Relaxed surfaces of InHf3N2 (P63/mmc)

Miller indices refer to the conventional cell with roughly a = 3.2 Å, c = 20.2 Å. A slab's termination, or an adsorbate's site, needn't be the most stable one. Unless it was free, the lattice is the bulk crystal's, which may come from another functional.

A (10-10) slab with HfIn3N2 beyond the crystal's formula (Hf52In20N36), relaxed in r2SCAN:
108
Lattice="6.4013 0 0 0 20.2573 0 0 0 27.9352" pbc="T T F"
N 0 1.108 7.701
N 0 9.02 7.701
In 1.61 15.193 8.316
In 4.791 15.193 8.316
In 1.661 5.064 8.414
In 4.74 5.064 8.414
Hf 1.569 0.076 8.519
Hf 4.832 0.076 8.519
Hf 1.569 10.052 8.519
Hf 4.832 10.052 8.519
Hf 0 2.591 9.108
Hf 0 7.537 9.108
N 3.201 11.448 9.35
N 3.201 18.938 9.35
Hf 3.201 2.59 9.38
Hf 3.201 7.539 9.38
N 0 11.383 9.397
N 0 19.003 9.397
Hf 1.609 12.64 10.241
Hf 4.792 12.64 10.241
Hf 1.609 17.746 10.241
Hf 4.792 17.746 10.241
N 1.577 1.332 10.257
N 4.824 1.332 10.257
N 1.577 8.797 10.257
N 4.824 8.797 10.257
In 0 15.193 11.068
In 3.201 15.193 11.082
Hf 3.201 0.04 11.228
Hf 0 0.058 11.227
In 0 5.064 11.21
In 3.201 5.064 11.211
Hf 0 10.071 11.227
Hf 3.201 10.089 11.228
Hf 1.601 2.616 12.111
Hf 4.8 2.616 12.111
Hf 1.601 7.513 12.111
Hf 4.8 7.513 12.111
N 1.596 11.415 12.113
N 4.805 11.415 12.113
N 1.596 18.971 12.113
N 4.805 18.971 12.113
Hf 0 12.749 13.032
Hf 3.201 12.749 13.023
Hf 0 17.637 13.032
Hf 3.201 17.637 13.023
N 0 1.319 13.077
N 3.201 1.312 13.08
N 0 8.81 13.077
N 3.201 8.816 13.08
In 1.598 15.193 13.915
In 4.804 15.193 13.915
Hf 1.6 0 13.968
Hf 4.801 0 13.968
In 1.603 5.064 14.02
In 4.798 5.064 14.02
Hf 1.6 10.129 13.968
Hf 4.801 10.129 13.968
Hf 0 2.62 14.912
Hf 3.201 2.62 14.903
Hf 0 7.509 14.912
Hf 3.201 7.509 14.903
N 0 11.441 14.855
N 3.201 11.448 14.858
N 0 18.945 14.855
N 3.201 18.938 14.858
N 1.604 1.286 15.822
N 4.797 1.286 15.822
N 1.604 8.842 15.822
N 4.797 8.842 15.822
Hf 1.6 12.744 15.824
Hf 4.802 12.744 15.824
Hf 1.6 17.642 15.824
Hf 4.802 17.642 15.824
Hf 0 10.168 16.708
Hf 3.201 10.186 16.708
In 0 15.193 16.724
In 3.201 15.193 16.725
Hf 0 20.218 16.708
Hf 3.201 20.2 16.708
In 0 5.064 16.854
In 3.201 5.064 16.867
Hf 1.591 2.511 17.694
Hf 4.81 2.511 17.694
Hf 1.591 7.617 17.694
Hf 4.81 7.617 17.694
N 1.624 11.461 17.678
N 4.778 11.461 17.678
N 1.624 18.925 17.678
N 4.778 18.925 17.678
N 3.201 1.254 18.538
N 3.201 8.875 18.538
N 0 1.32 18.585
N 0 8.809 18.585
Hf 0 12.718 18.555
Hf 0 17.668 18.555
Hf 3.201 12.72 18.828
Hf 3.201 17.666 18.828
Hf 1.631 10.205 19.417
Hf 4.77 10.205 19.417
Hf 1.631 20.181 19.417
Hf 4.77 20.181 19.417
In 1.539 15.193 19.521
In 4.862 15.193 19.521
In 1.59 5.064 19.619
In 4.811 5.064 19.619
N 3.201 11.237 20.234
N 3.201 19.149 20.234

A (10-10) slab with HfIn3N4 beyond the crystal's formula (Hf52In20N38), relaxed in r2SCAN:
110
Lattice="3.2006 0 0 0 40.5147 0 0 0 27.9352" pbc="T T F"
N 0 29.232 7.75
N 0 8.974 7.783
N 0 21.389 7.766
In 1.6 35.454 8.301
In 1.6 5.021 8.44
In 1.6 15.182 8.351
In 1.6 25.313 8.415
Hf 1.6 10.041 8.502
Hf 1.6 20.324 8.483
Hf 1.6 30.299 8.462
Hf 1.6 0.087 8.576
Hf 0 7.54 9.189
Hf 0 22.819 9.182
Hf 0 27.81 9.176
Hf 0 2.553 9.32
N 0 11.446 9.41
N 0 18.919 9.399
N 0 31.711 9.372
N 0 39.262 9.355
N 1.6 8.779 10.234
Hf 1.6 17.732 10.248
N 1.6 21.59 10.216
N 1.6 29.041 10.201
Hf 1.6 32.899 10.211
Hf 1.6 38.015 10.227
N 1.6 1.336 10.324
Hf 1.6 12.635 10.259
In 0 15.184 11.113
In 0 35.448 11.052
Hf 0 0.044 11.243
In 0 5.059 11.239
Hf 0 20.29 11.236
In 0 25.318 11.221
Hf 0 30.347 11.216
Hf 0 10.082 11.253
Hf 1.6 2.631 12.148
Hf 1.6 7.512 12.121
N 1.6 11.412 12.118
N 1.6 18.962 12.106
Hf 1.6 22.871 12.102
Hf 1.6 27.769 12.094
N 1.6 31.677 12.08
N 1.6 39.237 12.123
N 0 29.07 13.044
Hf 0 33.001 13.021
Hf 0 37.887 13.008
N 0 1.312 13.09
N 0 8.799 13.082
Hf 0 12.737 13.065
Hf 0 17.642 13.054
N 0 21.577 13.058
In 1.6 15.191 13.919
In 1.6 35.441 13.889
Hf 1.6 0 13.968
In 1.6 5.074 14.046
Hf 1.6 10.123 13.984
Hf 1.6 20.257 13.968
In 1.6 25.323 14.017
Hf 1.6 30.392 13.952
N 0 39.203 14.845
Hf 0 2.628 14.927
Hf 0 7.514 14.914
N 0 11.445 14.891
N 0 18.938 14.877
Hf 0 22.873 14.881
Hf 0 27.778 14.87
N 0 31.716 14.854
N 1.6 1.278 15.812
Hf 1.6 12.746 15.841
Hf 1.6 17.644 15.833
N 1.6 21.552 15.83
N 1.6 29.103 15.817
Hf 1.6 33.002 15.814
Hf 1.6 37.883 15.787
N 1.6 8.838 15.855
Hf 0 10.168 16.719
In 0 15.197 16.714
Hf 0 20.225 16.699
Hf 0 30.433 16.682
In 0 35.455 16.696
Hf 0 40.471 16.692
In 0 25.33 16.822
In 0 5.067 16.883
N 1.6 39.179 17.611
Hf 1.6 2.499 17.708
Hf 1.6 7.615 17.725
N 1.6 11.474 17.734
N 1.6 18.924 17.719
Hf 1.6 22.783 17.687
Hf 1.6 27.88 17.676
N 1.6 31.736 17.701
N 0 21.595 18.536
N 0 29.069 18.525
N 0 1.253 18.58
N 0 8.803 18.563
Hf 0 37.962 18.615
Hf 0 32.975 18.746
Hf 0 12.705 18.759
Hf 0 17.696 18.753
Hf 1.6 30.474 19.434
Hf 1.6 40.428 19.359
Hf 1.6 10.215 19.473
In 1.6 15.202 19.52
Hf 1.6 20.191 19.452
In 1.6 35.493 19.495
In 1.6 5.061 19.634
In 1.6 25.333 19.584
N 0 11.282 20.185
N 0 19.126 20.169
N 0 31.541 20.153

A (10-10) slab with HfIn3N4 beyond the crystal's formula (Hf52In20N38), relaxed in r2SCAN:
110
Lattice="6.4013 0 0 0 20.2573 0 0 0 27.9352" pbc="T T F"
N 3.201 1.097 7.705
N 0 8.98 7.765
N 3.201 8.977 7.767
In 1.594 15.184 8.329
In 4.807 15.184 8.329
In 1.561 5.04 8.429
In 4.84 5.04 8.429
Hf 1.631 0.067 8.521
Hf 4.77 0.067 8.521
Hf 1.599 10.045 8.481
Hf 4.802 10.045 8.481
Hf 3.201 2.574 9.122
Hf 0 7.548 9.183
Hf 3.201 7.544 9.176
Hf 0 2.576 9.392
N 0 11.45 9.392
N 3.201 11.452 9.392
N 0 18.928 9.352
N 3.201 18.995 9.399
N 1.601 8.788 10.216
N 4.8 8.788 10.216
Hf 1.601 12.641 10.235
Hf 4.8 12.641 10.235
Hf 1.59 17.74 10.246
Hf 4.811 17.74 10.246
N 1.627 1.327 10.263
N 4.774 1.327 10.263
In 0 15.186 11.092
In 3.201 15.188 11.082
Hf 0 0.032 11.23
Hf 3.201 0.049 11.232
In 0 5.078 11.212
In 3.201 5.052 11.226
Hf 0 10.09 11.235
Hf 3.201 10.088 11.232
Hf 1.596 2.619 12.114
Hf 4.805 2.619 12.114
Hf 1.603 7.515 12.104
Hf 4.799 7.515 12.104
N 1.599 11.418 12.1
N 4.802 11.418 12.1
N 1.604 18.967 12.119
N 4.797 18.967 12.119
Hf 0 12.743 13.045
Hf 3.201 12.735 13.044
Hf 0 17.639 13.023
Hf 3.201 17.632 13.037
N 0 1.308 13.08
N 3.201 1.318 13.074
N 0 8.806 13.061
N 3.201 8.807 13.061
In 1.605 15.188 13.913
In 4.796 15.188 13.913
Hf 1.6 0 13.968
Hf 4.801 0 13.968
In 1.596 5.069 14.022
In 4.806 5.069 14.022
Hf 1.6 10.129 13.968
Hf 4.801 10.129 13.968
Hf 0 2.625 14.898
Hf 3.201 2.619 14.912
Hf 0 7.522 14.892
Hf 3.201 7.514 14.89
N 0 11.451 14.874
N 3.201 11.451 14.874
N 0 18.94 14.861
N 3.201 18.949 14.855
N 1.596 1.29 15.816
N 4.805 1.29 15.816
N 1.601 8.839 15.835
N 4.8 8.839 15.835
Hf 1.598 12.743 15.832
Hf 4.803 12.743 15.832
Hf 1.605 17.638 15.822
Hf 4.797 17.638 15.822
Hf 0 10.169 16.703
Hf 3.201 10.168 16.7
In 0 15.206 16.709
In 3.201 15.179 16.723
Hf 0 20.208 16.704
Hf 3.201 20.226 16.705
In 3.201 5.071 16.844
In 0 5.07 16.853
Hf 1.611 2.518 17.689
Hf 4.791 2.518 17.689
Hf 1.599 7.616 17.7
Hf 4.802 7.616 17.7
N 1.599 11.469 17.719
N 4.802 11.469 17.719
N 1.574 18.931 17.672
N 4.828 18.931 17.672
N 0 1.262 18.536
N 0 8.805 18.543
N 3.201 8.807 18.544
Hf 3.201 17.681 18.543
N 3.201 1.33 18.584
Hf 0 12.713 18.759
Hf 3.201 12.709 18.752
Hf 0 17.683 18.813
Hf 1.569 20.19 19.414
Hf 4.832 20.19 19.414
Hf 1.601 10.212 19.455
Hf 4.8 10.212 19.455
In 1.64 15.217 19.506
In 4.762 15.217 19.506
In 1.606 5.074 19.606
In 4.795 5.074 19.606
N 0 11.281 20.168
N 3.201 11.277 20.17
N 0 19.16 20.23

A (10-10) slab with Hf2In4 beyond the crystal's formula (Hf50In20N32), relaxed in r2SCAN:
102
Lattice="3.2006 0 0 0 40.5147 0 0 0 26.0873" pbc="T T F"
In 0 35.377 7.347
In 0 15.187 7.371
In 0 25.296 7.504
In 0 5.028 7.565
Hf 0 20.331 7.641
Hf 0 30.267 7.614
Hf 0 10.034 7.675
Hf 1.6 7.57 8.433
N 1.6 18.996 8.429
Hf 1.6 22.8 8.379
Hf 1.6 27.797 8.362
N 1.6 31.601 8.398
N 1.6 11.376 8.451
Hf 1.6 2.633 8.638
N 1.6 39.145 8.664
Hf 0 38.055 9.147
N 0 1.389 9.343
Hf 0 12.626 9.312
Hf 0 17.755 9.3
Hf 0 32.857 9.26
N 0 8.794 9.431
N 0 21.586 9.387
N 0 29.02 9.36
In 1.6 15.192 10.117
In 1.6 35.448 10.111
Hf 1.6 0.058 10.196
In 1.6 5.139 10.342
Hf 1.6 10.088 10.344
Hf 1.6 20.299 10.314
In 1.6 25.302 10.279
Hf 1.6 30.308 10.283
N 0 39.214 11.145
N 0 11.422 11.218
N 0 18.978 11.197
Hf 0 22.876 11.211
Hf 0 27.734 11.19
N 0 31.632 11.159
Hf 0 2.684 11.276
Hf 0 7.531 11.275
Hf 1.6 32.986 12.032
Hf 1.6 12.769 12.1
Hf 1.6 17.631 12.084
N 1.6 29.046 12.141
Hf 1.6 37.941 12.067
N 1.6 1.295 12.179
N 1.6 8.84 12.209
N 1.6 21.567 12.164
In 0 35.437 12.926
Hf 0 0 13.044
In 0 15.202 12.984
Hf 0 20.257 13.044
Hf 0 30.364 13.011
Hf 0 10.151 13.076
In 0 25.312 13.103
In 0 5.078 13.162
N 1.6 11.469 13.947
N 1.6 18.947 13.923
N 1.6 31.675 13.878
N 1.6 39.219 13.909
Hf 1.6 2.574 14.02
Hf 1.6 22.883 14.004
Hf 1.6 27.746 13.988
Hf 1.6 7.529 14.055
Hf 0 32.983 14.812
Hf 0 37.831 14.812
N 0 1.301 14.943
N 0 8.882 14.928
Hf 0 12.781 14.897
Hf 0 17.639 14.877
N 0 21.537 14.891
N 0 29.093 14.869
Hf 1.6 30.427 15.744
In 1.6 35.376 15.745
Hf 1.6 10.206 15.804
In 1.6 15.213 15.808
Hf 1.6 20.216 15.774
Hf 1.6 40.456 15.891
In 1.6 5.067 15.976
In 1.6 25.322 15.97
N 0 11.495 16.727
N 0 18.929 16.7
N 0 31.721 16.656
N 0 39.126 16.745
Hf 0 7.658 16.827
Hf 0 22.76 16.787
Hf 0 27.889 16.775
Hf 0 2.459 16.94
N 1.6 1.369 17.423
Hf 1.6 37.881 17.449
N 1.6 29.139 17.636
N 1.6 8.913 17.689
Hf 1.6 12.717 17.725
Hf 1.6 17.714 17.709
N 1.6 21.519 17.658
Hf 1.6 32.944 17.654
Hf 0 20.183 18.446
Hf 0 30.48 18.413
Hf 0 10.247 18.473
In 0 35.487 18.522
In 0 15.218 18.584
In 0 5.138 18.74
In 0 25.328 18.716

A (10-10) slab with Hf2N2 beyond the crystal's formula (Hf26In8N18), relaxed in r2SCAN:
52
Lattice="3.2006 0 0 0 20.2573 0 0 0 27.9352" pbc="T T F"
N 0 8.983 7.768
In 1.6 5.008 8.445
Hf 1.6 10.04 8.502
Hf 1.6 0.045 8.588
Hf 0 7.537 9.17
Hf 0 2.525 9.302
N 0 11.49 9.384
N 0 18.945 9.361
N 1.6 8.764 10.22
N 1.6 1.336 10.328
Hf 1.6 12.605 10.322
Hf 1.6 17.763 10.321
In 0 15.18 10.864
Hf 0 0.05 11.241
Hf 0 10.066 11.237
In 0 5.052 11.251
Hf 1.6 2.628 12.149
Hf 1.6 7.513 12.103
N 1.6 11.395 12.106
N 1.6 18.99 12.136
Hf 0 12.754 13.049
Hf 0 17.608 13.023
N 0 1.312 13.083
N 0 8.797 13.064
In 1.6 15.178 13.826
Hf 1.6 0 13.968
Hf 1.6 10.129 13.968
In 1.6 5.079 14.11
Hf 0 2.649 14.912
Hf 0 7.503 14.886
N 0 11.46 14.871
N 0 18.946 14.852
N 1.6 1.267 15.799
N 1.6 8.863 15.83
Hf 1.6 12.744 15.833
Hf 1.6 17.629 15.786
Hf 0 10.192 16.698
In 0 15.206 16.684
Hf 0 20.207 16.694
In 0 5.077 17.072
Hf 1.6 2.494 17.614
Hf 1.6 7.653 17.613
N 1.6 18.921 17.607
N 1.6 11.494 17.715
N 0 1.312 18.574
N 0 8.767 18.551
Hf 0 17.732 18.633
Hf 0 12.721 18.766
Hf 1.6 20.213 19.348
Hf 1.6 10.217 19.434
In 1.6 15.25 19.49
N 0 11.274 20.167

A (10-10) slab with HfIn9N2 beyond the crystal's formula (Hf40In22N28), relaxed in r2SCAN:
90
Lattice="6.4013 0 0 0 20.2573 0 0 0 28.8592" pbc="T T F"
In 0.003 7.192 7.971
In 3.205 7.189 7.972
In 6.4 17.65 9.184
N 0 8.86 9.582
N 3.201 8.86 9.582
In 1.599 5.011 10.207
In 4.803 5.01 10.21
In 1.635 15.183 10.183
In 4.765 15.186 10.177
Hf 1.601 9.96 10.363
Hf 4.801 9.96 10.364
Hf 1.587 20.223 10.355
Hf 4.812 20.223 10.352
Hf 3.2 2.522 11.127
Hf 0 2.53 11.155
Hf 0 7.467 11.224
Hf 3.201 7.469 11.224
N 0.001 11.372 11.217
N 3.2 11.375 11.216
N 0 18.964 11.329
N 3.2 18.984 11.261
Hf 1.595 12.623 12.03
Hf 4.808 12.624 12.028
N 1.605 1.279 12.107
N 4.797 1.277 12.104
N 1.6 8.778 12.106
N 4.802 8.777 12.107
Hf 1.628 17.713 12.115
Hf 4.772 17.716 12.113
In 6.399 15.183 12.935
In 3.204 15.186 12.954
Hf 3.201 0.07 13.059
Hf 6.4 0.059 13.065
In 3.201 5.014 13.06
In 6.4 5.022 13.076
Hf 0.001 10.045 13.088
Hf 3.2 10.044 13.087
Hf 1.602 2.613 13.923
Hf 4.8 2.612 13.934
N 1.6 11.471 13.871
N 4.801 11.47 13.869
N 1.595 18.942 13.936
N 4.805 18.943 13.936
Hf 1.602 7.487 13.984
Hf 4.799 7.489 13.991
N 0.005 1.316 14.923
N 3.196 1.314 14.924
Hf 3.202 12.768 14.868
Hf 6.4 12.77 14.875
Hf 3.202 17.645 14.925
Hf 6.4 17.644 14.936
N 0 8.787 14.988
N 3.201 8.788 14.99
Hf 1.6 10.212 15.771
Hf 4.802 10.213 15.772
In 1.601 15.236 15.784
In 4.8 15.243 15.799
Hf 1.602 20.198 15.794
Hf 4.8 20.187 15.801
In 1.603 5.075 15.924
In 4.798 5.071 15.905
Hf 3.229 2.542 16.746
Hf 6.374 2.545 16.744
Hf 0.005 7.634 16.829
Hf 3.194 7.634 16.831
N 0.001 11.479 16.753
N 3.2 11.481 16.752
N 3.205 18.98 16.755
N 6.397 18.978 16.752
N 1.6 1.294 17.53
N 4.802 1.274 17.598
N 1.6 8.886 17.642
N 4.802 8.882 17.644
Hf 1.601 12.79 17.635
Hf 4.801 12.789 17.635
Hf 1.6 17.728 17.704
Hf 4.801 17.735 17.732
Hf 0.013 0.034 18.504
Hf 3.19 0.035 18.507
Hf 3.201 10.298 18.495
Hf 6.401 10.298 18.496
In 3.198 15.247 18.649
In 3.237 5.071 18.682
In 6.367 5.074 18.676
In 0.002 15.247 18.652
N 1.601 11.397 19.277
N 4.8 11.397 19.277
In 1.601 2.607 19.675
In 1.598 13.065 20.888
In 4.796 13.068 20.887

A (10-10) slab with HfIn11 beyond the crystal's formula (Hf40In24N26), relaxed in r2SCAN:
90
Lattice="3.2006 0 0 0 40.5147 0 0 0 28.8592" pbc="T T F"
In 0 27.452 7.933
In 0 1.361 8.216
In 0 37.925 9.037
In 0 17.656 9.101
N 0 29.114 9.542
In 1.6 15.063 10.081
In 1.6 35.337 10.075
In 1.6 25.24 10.189
In 1.6 5.063 10.337
Hf 1.6 20.16 10.308
Hf 1.6 30.224 10.328
Hf 1.6 40.406 10.316
Hf 1.6 10.053 10.437
Hf 0 22.747 11.124
Hf 0 2.566 11.217
Hf 0 7.576 11.199
N 0 11.39 11.24
Hf 0 27.716 11.176
N 0 31.621 11.186
N 0 18.936 11.319
N 0 39.197 11.305
Hf 1.6 32.877 12.011
N 1.6 1.28 12.079
Hf 1.6 12.647 12.092
N 1.6 21.518 12.082
N 1.6 29.028 12.063
Hf 1.6 37.959 12.14
N 1.6 8.818 12.181
Hf 1.6 17.707 12.162
In 0 35.419 12.925
In 0 15.195 12.962
Hf 0 20.325 13.048
In 0 25.262 13.03
Hf 0 30.29 13.042
Hf 0 0.068 13.053
In 0 5.108 13.12
Hf 0 10.074 13.117
N 1.6 31.698 13.845
Hf 1.6 2.65 13.921
N 1.6 11.487 13.935
Hf 1.6 22.874 13.901
Hf 1.6 27.725 13.924
N 1.6 39.192 13.944
Hf 1.6 7.535 13.997
N 1.6 18.944 13.954
N 0 1.323 14.915
Hf 0 12.79 14.935
N 0 21.571 14.905
N 0 29.027 14.924
Hf 0 32.98 14.862
Hf 0 37.865 14.938
N 0 8.816 15.014
Hf 0 17.641 14.958
Hf 1.6 30.44 15.742
In 1.6 35.407 15.74
Hf 1.6 10.225 15.817
In 1.6 15.253 15.829
Hf 1.6 20.189 15.811
Hf 1.6 40.447 15.806
In 1.6 5.096 15.934
In 1.6 25.32 15.898
Hf 0 2.556 16.72
Hf 0 22.808 16.697
N 0 31.697 16.678
Hf 0 7.638 16.848
N 0 11.486 16.796
N 0 18.997 16.777
Hf 0 27.868 16.767
N 0 39.235 16.78
N 1.6 21.579 17.541
N 1.6 1.318 17.554
N 1.6 29.124 17.619
Hf 1.6 37.949 17.642
N 1.6 8.894 17.674
Hf 1.6 12.799 17.683
Hf 1.6 17.768 17.735
Hf 1.6 32.939 17.66
Hf 0 30.462 18.422
Hf 0 0.109 18.544
Hf 0 10.291 18.531
In 0 35.452 18.522
Hf 0 20.355 18.551
In 0 15.275 18.67
In 0 5.178 18.784
In 0 25.451 18.779
N 1.6 11.401 19.317
In 1.6 2.589 19.823
In 1.6 22.859 19.759
In 1.6 39.154 20.643
In 1.6 13.063 20.926

A (10-10) slab with Hf3In11 beyond the crystal's formula (Hf42In24N26), relaxed in r2SCAN:
92
Lattice="3.2006 0 0 0 40.5147 0 0 0 28.8592" pbc="T T F"
In 0 21.68 8.232
In 0 2.286 8.28
N 1.6 39.05 8.731
In 0 17.713 9.034
In 0 32.845 9.119
Hf 0 37.993 9.353
In 1.6 15.086 10.002
In 1.6 35.397 10.103
In 1.6 5.014 10.151
Hf 1.6 10.055 10.305
Hf 1.6 20.187 10.311
Hf 1.6 40.454 10.253
In 1.6 25.371 10.381
Hf 1.6 30.415 10.408
Hf 0 7.53 11.037
N 0 11.38 11.097
Hf 0 2.537 11.229
Hf 0 22.855 11.236
N 0 39.209 11.206
N 0 18.97 11.293
Hf 0 27.883 11.268
N 0 31.671 11.407
N 1.6 8.801 12.026
Hf 1.6 12.647 11.971
N 1.6 1.293 12.142
Hf 1.6 17.73 12.116
N 1.6 21.563 12.088
N 1.6 29.095 12.223
Hf 1.6 32.905 12.203
Hf 1.6 37.869 12.178
In 0 15.188 12.859
Hf 0 0.026 13.041
In 0 5.053 12.989
Hf 0 10.059 12.956
In 0 35.4 13.037
Hf 0 20.342 13.053
In 0 25.373 13.156
Hf 0 30.315 13.171
Hf 1.6 7.491 13.814
N 1.6 11.432 13.812
N 1.6 18.942 13.932
Hf 1.6 22.91 13.943
Hf 1.6 2.634 13.96
N 1.6 31.721 14.032
N 1.6 39.221 13.966
Hf 1.6 27.777 14.068
N 0 8.794 14.828
Hf 0 12.738 14.791
N 0 1.294 14.894
Hf 0 17.604 14.917
N 0 21.573 14.928
Hf 0 37.881 14.899
N 0 29.082 15.047
Hf 0 33.024 15.045
Hf 1.6 10.2 15.688
In 1.6 15.142 15.703
In 1.6 5.115 15.822
Hf 1.6 20.173 15.806
Hf 1.6 40.488 15.818
Hf 1.6 30.455 15.904
In 1.6 35.461 15.87
In 1.6 25.327 16
N 0 11.419 16.636
Hf 0 2.645 16.681
Hf 0 7.61 16.657
Hf 0 22.785 16.744
N 0 39.221 16.718
N 0 18.952 16.772
N 0 31.713 16.833
Hf 0 27.868 16.888
N 1.6 8.844 17.453
Hf 1.6 12.631 17.591
Hf 1.6 17.66 17.624
N 1.6 21.545 17.566
Hf 1.6 37.978 17.63
N 1.6 1.306 17.653
N 1.6 29.135 17.762
Hf 1.6 32.985 17.822
Hf 0 10.1 18.451
In 0 15.143 18.478
Hf 0 20.328 18.548
Hf 0 0.061 18.606
Hf 0 30.46 18.555
In 0 35.501 18.708
In 0 5.117 18.756
In 0 25.429 18.858
Hf 1.6 2.521 19.506
In 1.6 7.67 19.74
In 1.6 22.802 19.825
N 0 1.465 20.128
In 1.6 18.834 20.627
In 1.6 38.229 20.579

A (10-10) slab with Hf2In6 beyond the crystal's formula (Hf20In12N12), relaxed in r2SCAN:
44
Lattice="3.2006 0 0 0 20.2573 0 0 0 28.8592" pbc="T T F"
In 0 8.5 8.138
In 0 17.467 9.155
In 1.6 14.874 10.049
Hf 1.6 9.916 10.246
In 1.6 4.706 10.34
Hf 1.6 19.915 10.415
Hf 0 7.253 11.112
N 0 11.178 11.098
Hf 0 2.205 11.249
N 0 18.699 11.426
N 1.6 8.552 11.987
Hf 1.6 12.42 11.99
N 1.6 1.005 12.215
Hf 1.6 17.47 12.25
Hf 0 9.796 12.927
In 0 14.937 12.926
In 0 4.733 13.096
Hf 0 20.063 13.187
Hf 1.6 7.201 13.807
N 1.6 11.181 13.805
Hf 1.6 2.347 14.048
N 1.6 18.67 14.063
N 0 8.542 14.796
Hf 0 12.475 14.811
N 0 1.052 15.054
Hf 0 17.33 15.052
Hf 1.6 9.934 15.672
In 1.6 14.862 15.763
In 1.6 4.808 15.933
Hf 1.6 19.925 15.932
Hf 0 7.341 16.609
N 0 11.134 16.645
Hf 0 2.291 16.869
N 0 18.681 16.873
N 1.6 8.57 17.433
Hf 1.6 12.334 17.611
Hf 1.6 17.382 17.747
N 1.6 1.05 17.761
Hf 0 9.787 18.445
In 0 14.835 18.519
Hf 0 20.045 18.613
In 0 4.745 18.811
In 1.6 7.338 19.704
In 1.6 18.628 20.721
